Relaxed point defects in PtSe2Rb2 (Immm)

Each is one defect in a periodic cell, named by the atoms that it adds and removes. Nearby atoms may have rearranged, and its site needn't be the most stable one. Unless it was free, the lattice is the bulk crystal's, which may come from another functional.

Rb in place of one Se atom (Pt10Rb21Se19, charge +1), relaxed in r2SCAN+rVV10:
50
Lattice="-5.0303 -3.7745 -9.449 5.0303 11.3236 -1.8898 10.0605 0 -7.5592" pbc="T T T"
Pt 10.036 7.251 -15.276
Se 5.029 2.089 -15.154
Rb 5.134 -1.338 -15.136
Rb 8.09 3.73 -15.072
Se 5.017 5.322 -15.124
Pt 5.04 3.708 -13.232
Se 10.031 5.898 -13.177
Rb 3.053 7.551 -13.214
Rb 6.997 7.562 -13.249
Rb 2.906 0.273 -13.04
Rb 7.178 0.294 -12.99
Se 5.012 -2.161 -11.633
Pt 10.026 7.643 -11.457
Rb 1.992 3.773 -11.386
Se 5.061 5.365 -11.378
Pt 0.01 0.015 -11.316
Se 5.044 2.157 -11.271
Rb 8.121 3.725 -11.321
Pt -0.019 7.241 -11.187
Rb -2.899 0.366 -9.71
Se 10.019 6.014 -9.593
Rb 3.067 7.425 -9.467
Rb 6.951 7.624 -9.465
Rb 13.087 7.574 -9.534
Se 10.029 9.189 -9.458
Se -0.06 -1.582 -9.402
Rb 3.096 -0.062 -9.431
Rb 7.012 -0.065 -9.396
Se 0.11 1.65 -9.431
Pt 5.021 3.806 -9.432
Se -0.015 5.64 -9.449
Se 10.073 1.591 -9.173
Rb 7.953 4.055 -7.789
Pt 10.045 7.518 -7.615
Pt 0 0.048 -7.515
Se 5.098 2.177 -7.542
Rb 2.018 3.74 -7.503
Se 4.984 5.438 -7.54
Pt 5.057 3.801 -5.656
Rb 2.99 7.54 -5.714
Rb 6.984 7.544 -5.686
Se -0.043 -1.542 -5.607
Rb 6.977 -0.11 -5.638
Rb 3.077 0.008 -5.644
Se 0.099 1.677 -5.617
Se 5.023 9.654 -3.854
Se 5.062 2.173 -3.775
Rb 1.969 3.708 -3.763
Se 4.947 5.418 -3.762
Pt 0.03 0.065 -3.682

Rb in place of one Se atom (Pt10Rb21Se19, charge -1), loosely relaxed in r2SCAN+rVV10:
50
Lattice="-5.0303 -3.7745 -9.449 5.0303 11.3236 -1.8898 10.0605 0 -7.5592" pbc="T T T"
Rb 5.131 -1.489 -15.19
Se 5.098 2.031 -15.067
Rb 8.163 3.901 -15.129
Se 5.041 5.338 -15.041
Pt 10.004 7.593 -15
Pt 5.031 3.685 -13.181
Rb 2.979 7.49 -13.225
Rb 7.062 7.517 -13.23
Rb 2.956 0.15 -13.007
Rb 7.136 0.16 -12.948
Se 10.001 5.755 -12.909
Pt 0.027 0.023 -11.368
Rb 1.894 3.959 -11.391
Se 4.987 -2.1 -11.279
Rb 8.064 3.633 -11.309
Se 5.033 5.356 -11.339
Pt 10.04 7.607 -11.275
Se 4.974 2.113 -11.244
Rb -2.878 0.259 -9.669
Se -0.022 -1.626 -9.504
Se 10.071 1.59 -9.466
Se 0.096 1.701 -9.52
Rb 3.047 7.505 -9.498
Rb 7.011 7.577 -9.511
Rb 13.171 7.718 -9.514
Pt 4.985 3.773 -9.421
Se 10.072 5.941 -9.43
Se -0.004 6.116 -9.414
Rb 7.079 -0.115 -9.332
Rb 3.061 -0.03 -9.329
Se 10.051 9.18 -9.323
Rb 7.969 3.924 -7.771
Pt -0.01 0.036 -7.642
Rb 1.916 3.915 -7.558
Se 4.994 5.425 -7.568
Se 5.035 2.153 -7.529
Pt 10.097 7.485 -7.496
Se -0.042 -1.596 -5.783
Se 0.055 1.674 -5.763
Rb 2.885 7.437 -5.782
Rb 7.055 7.446 -5.784
Pt 5.056 3.798 -5.671
Rb 3.039 -0.011 -5.603
Rb 7.018 -0.039 -5.603
Se 5.008 9.473 -4.172
Pt 0.021 0.028 -3.863
Se 5.071 2.159 -3.795
Rb 1.994 3.659 -3.77
Se 4.995 5.436 -3.794
Pt 5.033 11.238 -2.001

Rb in place of one Pt atom (Pt9Rb21Se20, charge -1), relaxed in r2SCAN+rVV10:
50
Lattice="-5.0303 -3.7745 -9.449 5.0303 11.3236 -1.8898 10.0605 0 -7.5592" pbc="T T T"
Se 5.064 2.192 -15.112
Rb 8.095 3.708 -15.05
Se 5.011 5.434 -15.04
Pt 10.034 7.573 -14.995
Se 5.151 -1.893 -14.768
Rb 2.915 7.541 -13.257
Rb 3.032 0.07 -13.159
Rb 7.114 0.17 -13.196
Pt 4.989 3.791 -13.199
Se 9.968 5.963 -13.129
Rb 6.966 7.561 -13.134
Pt -0.024 -0.018 -11.371
Rb 1.902 3.825 -11.365
Rb 8.03 3.871 -11.371
Se 4.949 -2.111 -11.269
Se 4.965 2.153 -11.341
Se 4.943 5.398 -11.288
Pt 10.079 7.612 -11.271
Se 10.135 1.856 -9.82
Rb 6.957 0.003 -9.75
Se -0.049 -1.658 -9.494
Rb -3.075 -0.042 -9.467
Se 0.007 1.619 -9.507
Rb 7.063 7.577 -9.464
Rb 3.032 0.005 -9.399
Pt 5.078 3.732 -9.439
Se 10.125 5.989 -9.385
Rb 2.982 7.555 -9.421
Se 10.217 9.273 -9.4
Se 0.15 5.679 -9.057
Se 5.048 9.669 -7.665
Pt 0.015 -0.012 -7.627
Se 5.252 2.077 -7.566
Rb 8.232 3.772 -7.552
Se 5.137 5.351 -7.578
Rb 9.218 -0.023 -7.545
Rb 2.138 3.59 -7.507
Pt 10.133 7.628 -7.521
Se 0.089 1.622 -5.754
Rb 2.99 7.444 -5.81
Rb 7.066 7.434 -5.787
Rb 3.071 -0.031 -5.674
Pt 5.128 3.728 -5.687
Rb 6.974 -0.015 -5.317
Se 5.063 9.425 -4.16
Pt 0.039 -0.023 -3.916
Rb 2.016 3.921 -3.894
Se 4.986 2.129 -3.787
Se 5.046 5.377 -3.82
Rb 3.143 7.544 -1.912

Pt in place of one Se atom (Pt11Rb20Se19, charge -1, atomic moments summing to 0.8 μB), loosely relaxed in r2SCAN+rVV10:
50
Lattice="-5.0303 -3.7745 -9.449 5.0303 11.3236 -1.8898 10.0605 0 -7.5592" pbc="T T T"
Pt 5.035 -2.133 -15.066
Se 5.052 2.161 -15.099
Rb 8.104 3.806 -15.127
Se 5.057 5.433 -15.108
Pt 10.038 7.569 -15.006
Rb 3.047 0.008 -13.21
Rb 7.029 0.022 -13.193
Pt 5.035 3.802 -13.224
Se 10.028 5.879 -13.155
Rb 3.006 7.526 -13.22
Rb 7.017 7.574 -13.237
Rb 1.949 3.861 -11.366
Se 5.031 -2.111 -11.281
Pt -0.007 0.011 -11.349
Se 5.008 2.165 -11.346
Rb 8.082 3.768 -11.305
Se 5.036 5.416 -11.32
Pt 10.059 7.555 -11.314
Se -0.007 -1.623 -9.471
Se 10.074 1.612 -9.475
Se -0.004 1.663 -9.49
Pt 5.024 3.773 -9.451
Rb 3.003 7.598 -9.451
Rb 7.023 7.565 -9.46
Rb 13.139 7.623 -9.484
Rb -3.058 -0.034 -9.411
Rb 3.039 0.022 -9.447
Rb 7.062 -0.012 -9.428
Se 10.065 5.93 -9.391
Se -0.009 6.017 -9.412
Se 10.076 9.185 -9.419
Pt 0.012 0.027 -7.599
Se 5.017 2.145 -7.57
Rb 1.962 3.82 -7.57
Se 5.047 5.404 -7.584
Rb 8.107 3.716 -7.522
Pt 10.08 7.569 -7.53
Se 0.006 -1.6 -5.717
Rb 3.05 0.007 -5.661
Rb 7.052 0.054 -5.658
Se 0.029 1.658 -5.7
Pt 5.025 3.784 -5.689
Rb 3.006 7.507 -5.74
Rb 7.04 7.512 -5.726
Se 5.024 9.583 -3.975
Pt 0.008 0.015 -3.817
Se 5.01 2.165 -3.793
Se 5.03 5.407 -3.793
Rb 1.974 3.796 -3.738
Pt 5.036 11.317 -1.911

Pt in place of one Rb atom (Pt11Rb19Se20, charge +1), relaxed in r2SCAN+rVV10:
50
Lattice="-5.0303 -3.7745 -9.449 5.0303 11.3236 -1.8898 10.0605 0 -7.5592" pbc="T T T"
Se 4.99 2.229 -15.174
Se 5.096 5.424 -15.159
Pt 10.089 7.551 -15.153
Se 5.131 -2.158 -15.139
Rb 8.066 3.701 -15.101
Rb 6.993 0.101 -13.475
Rb 3.075 0.042 -13.271
Pt 5.029 3.815 -13.258
Rb 3.112 7.307 -13.348
Se 10.033 5.969 -13.248
Rb 6.97 7.599 -13.201
Se 5.043 -2.106 -11.419
Se 5.031 2.182 -11.369
Rb 8.088 3.797 -11.362
Pt 10.004 7.619 -11.384
Pt -0.134 0.079 -11.285
Rb 1.988 3.762 -11.317
Se 5.051 5.406 -11.327
Rb 6.972 0.026 -9.551
Rb 2.97 0.042 -9.489
Se -0.046 5.902 -9.46
Se 9.927 6.014 -9.502
Rb 6.916 7.643 -9.462
Se 10.007 9.239 -9.507
Pt -3.211 -1.811 -9.427
Se -0.827 -1.348 -9.408
Se 10.177 1.615 -9.42
Se -0.026 1.705 -9.412
Pt 5.083 3.78 -9.44
Rb 13.022 7.452 -9.417
Pt 15.056 11.291 -9.447
Rb 3.112 7.285 -9.277
Se 5.095 2.158 -7.559
Rb 8.256 3.81 -7.583
Pt 10.006 7.619 -7.611
Pt -0.135 0.097 -7.54
Rb 2.031 3.788 -7.466
Se 5.158 5.358 -7.51
Se -0.079 -1.562 -5.668
Rb 3.088 0.036 -5.684
Rb 6.975 0.036 -5.668
Rb 7.005 7.599 -5.692
Se 0.134 1.663 -5.591
Pt 5.083 3.751 -5.628
Rb 3.054 7.535 -5.643
Pt 0.05 0.004 -3.75
Se 5.125 5.405 -3.772
Se 4.967 9.683 -3.763
Se 4.99 2.172 -3.7
Rb 1.982 3.858 -3.523
